Relaxed surfaces of Bi2GeO5 (Cmc21)

Miller indices refer to the conventional cell with roughly a = 15.7 Å, b = 5.5 Å, c = 5.4 Å. A slab's termination, or an adsorbate's site, needn't be the most stable one. Unless it was free, the lattice is the bulk crystal's, which may come from another functional.

A (310) slab with H added as an adsorbate (8 Bi, 4 Ge, 1 H and 20 O atoms), relaxed in r2SCAN with the first 17 atoms held:
33
Lattice="5.401 0 0 0 11.4168 0 0 0 22.9683" pbc="T T F"
O 5.375 9.95 6.26
O 1.389 2.682 7.426
O 4.171 2.676 7.517
Bi 0.072 4.409 7.497
Ge 0.149 8.815 7.5
Bi 5.371 0.851 7.693
O 0.681 7.162 7.798
O 3.936 8.858 8.393
O 3.174 0.365 8.502
O 1.2 9.751 8.652
Ge 2.896 10.161 9.042
Bi 2.669 2.701 9.148
O 1.461 4.671 9.207
Bi 2.669 6.469 9.187
O 4.161 4.787 9.317
O 0.473 1.711 9.781
O 3.174 9.706 10.688
Bi 5.381 4.815 11.191
O 1.46 6.582 11.205
Bi 0.028 8.587 11.24
O 4.174 6.63 11.276
Ge 0.251 1.174 11.435
O 0.642 10.945 11.802
O 3.931 1.408 11.875
O 3.311 4.217 12.319
O 1.23 2.259 12.456
Bi 2.717 10.329 12.71
Ge 2.951 2.604 12.771
Bi 2.782 6.843 12.919
O 1.482 8.632 12.921
O 4.111 8.645 12.97
O 3.206 2.165 14.468
H 2.41 2.341 14.982

A (310) slab with H added as an adsorbate (8 Bi, 4 Ge, 1 H and 20 O atoms), relaxed in r2SCAN with the first 17 atoms held:
33
Lattice="5.401 0 0 0 11.4168 0 0 0 22.9683" pbc="T T F"
O 5.375 9.95 6.26
O 1.389 2.682 7.426
O 4.171 2.676 7.517
Bi 0.072 4.409 7.497
Ge 0.149 8.815 7.5
Bi 5.371 0.851 7.693
O 0.681 7.162 7.798
O 3.936 8.858 8.393
O 3.174 0.365 8.502
O 1.2 9.751 8.652
Ge 2.896 10.161 9.042
Bi 2.669 2.701 9.148
O 1.461 4.671 9.207
Bi 2.669 6.469 9.187
O 4.161 4.787 9.317
O 0.473 1.711 9.781
O 3.174 9.706 10.688
Bi 0.032 4.875 11.163
O 1.461 6.508 11.248
O 4.131 6.629 11.321
Bi 5.367 8.664 11.289
Ge 0.249 1.302 11.468
O 3.971 1.785 11.778
O 0.578 11.071 11.922
O 1.34 2.504 12.234
Bi 2.689 10.443 12.77
O 1.46 8.674 12.948
Bi 2.774 6.967 13.008
O 4.114 8.672 13.036
Ge 2.866 2.231 13.135
O 3.322 3.92 13.547
O 2.792 1.045 14.319
H 3.748 3.916 14.413

A (310) slab (8 Bi, 4 Ge and 20 O atoms), relaxed in r2SCAN with the first 17 atoms held:
32
Lattice="5.401 0 0 0 11.4168 0 0 0 22.9683" pbc="T T F"
O 5.375 9.95 6.26
O 1.389 2.682 7.426
O 4.171 2.676 7.517
Bi 0.072 4.409 7.497
Ge 0.149 8.815 7.5
Bi 5.371 0.851 7.693
O 0.681 7.162 7.798
O 3.936 8.858 8.393
O 3.174 0.365 8.502
O 1.2 9.751 8.652
Ge 2.896 10.161 9.042
Bi 2.669 2.701 9.148
O 1.461 4.671 9.207
Bi 2.669 6.469 9.187
O 4.161 4.787 9.317
O 0.473 1.711 9.781
O 3.174 9.706 10.688
O 1.602 6.706 11.091
Bi 5.295 4.805 11.193
O 4.267 6.692 11.286
Bi 0.076 8.704 11.278
Ge 0.214 1.248 11.448
O 3.86 1.427 11.598
O 0.68 11.051 11.889
O 1.208 2.509 12.189
O 3.472 4.095 12.385
Ge 2.939 2.479 12.836
Bi 2.763 10.512 12.759
Bi 2.831 6.998 12.917
O 1.522 8.72 12.941
O 4.156 8.703 12.994
O 2.973 1.502 14.193

A (310) slab (8 Bi, 4 Ge and 20 O atoms), relaxed in HSE06+D4 with the first 17 atoms held:
32
Lattice="5.401 0 0 0 11.4168 0 0 0 22.9683" pbc="T T F"
O 5.375 9.95 6.26
O 1.389 2.682 7.426
O 4.171 2.676 7.517
Bi 0.072 4.409 7.497
Ge 0.149 8.815 7.5
Bi 5.371 0.851 7.693
O 0.681 7.162 7.798
O 3.936 8.858 8.393
O 3.174 0.365 8.502
O 1.2 9.751 8.652
Ge 2.896 10.161 9.042
Bi 2.669 2.701 9.148
O 1.461 4.671 9.207
Bi 2.669 6.469 9.187
O 4.161 4.787 9.317
O 0.473 1.711 9.781
O 3.174 9.706 10.688
O 1.62 6.731 11.063
Bi 5.276 4.807 11.175
O 4.278 6.691 11.266
Bi 0.068 8.702 11.262
Ge 0.219 1.248 11.437
O 3.873 1.427 11.587
O 0.693 11.053 11.859
O 1.218 2.509 12.159
O 3.485 4.083 12.342
Bi 2.748 10.499 12.727
Ge 2.938 2.476 12.801
Bi 2.825 7.006 12.872
O 1.518 8.721 12.905
O 4.142 8.696 12.957
O 2.964 1.506 14.157

A (310) slab with H added as an adsorbate (8 Bi, 4 Ge, 1 H and 20 O atoms, net moment 1 μB), relaxed in HSE06+D4 with the first 17 atoms held:
33
Lattice="5.401 0 0 0 11.4168 0 0 0 22.9683" pbc="T T F"
O 5.375 9.95 6.26
O 1.389 2.682 7.426
O 4.171 2.676 7.517
Bi 0.072 4.409 7.497
Ge 0.149 8.815 7.5
Bi 5.371 0.851 7.693
O 0.681 7.162 7.798
O 3.936 8.858 8.393
O 3.174 0.365 8.502
O 1.2 9.751 8.652
Ge 2.896 10.161 9.042
Bi 2.669 2.701 9.148
O 1.461 4.671 9.207
Bi 2.669 6.469 9.187
O 4.161 4.787 9.317
O 0.473 1.711 9.781
O 3.174 9.706 10.688
O 1.487 6.66 11.038
O 4.128 6.664 11.161
Bi 5.379 8.586 11.214
Bi 5.368 4.874 11.304
Ge 0.232 1.151 11.412
O 0.618 10.931 11.764
O 3.928 1.395 11.858
O 3.241 4.178 12.156
O 1.226 2.209 12.428
Ge 2.931 2.595 12.706
Bi 2.687 10.268 12.696
Bi 2.721 6.793 12.846
O 1.452 8.595 12.879
O 4.063 8.624 12.935
O 3.198 2.248 14.413
H 2.404 2.416 14.927

A (310) slab with H added as an adsorbate (8 Bi, 4 Ge, 1 H and 20 O atoms), relaxed in HSE06+D4 with the first 17 atoms held:
33
Lattice="5.401 0 0 0 11.4168 0 0 0 22.9683" pbc="T T F"
O 5.375 9.95 6.26
O 1.389 2.682 7.426
O 4.171 2.676 7.517
Bi 0.072 4.409 7.497
Ge 0.149 8.815 7.5
Bi 5.371 0.851 7.693
O 0.681 7.162 7.798
O 3.936 8.858 8.393
O 3.174 0.365 8.502
O 1.2 9.751 8.652
Ge 2.896 10.161 9.042
Bi 2.669 2.701 9.148
O 1.461 4.671 9.207
Bi 2.669 6.469 9.187
O 4.161 4.787 9.317
O 0.473 1.711 9.781
O 3.174 9.706 10.688
Bi 5.377 4.838 11.162
O 1.463 6.601 11.17
O 4.178 6.645 11.247
Bi 0.018 8.596 11.228
Ge 0.258 1.183 11.428
O 0.657 10.959 11.781
O 3.945 1.42 11.863
O 3.334 4.224 12.292
O 1.248 2.273 12.424
Ge 2.962 2.619 12.744
Bi 2.705 10.323 12.682
Bi 2.777 6.853 12.873
O 1.481 8.635 12.886
O 4.1 8.647 12.94
O 3.208 2.189 14.44
H 2.419 2.366 14.957
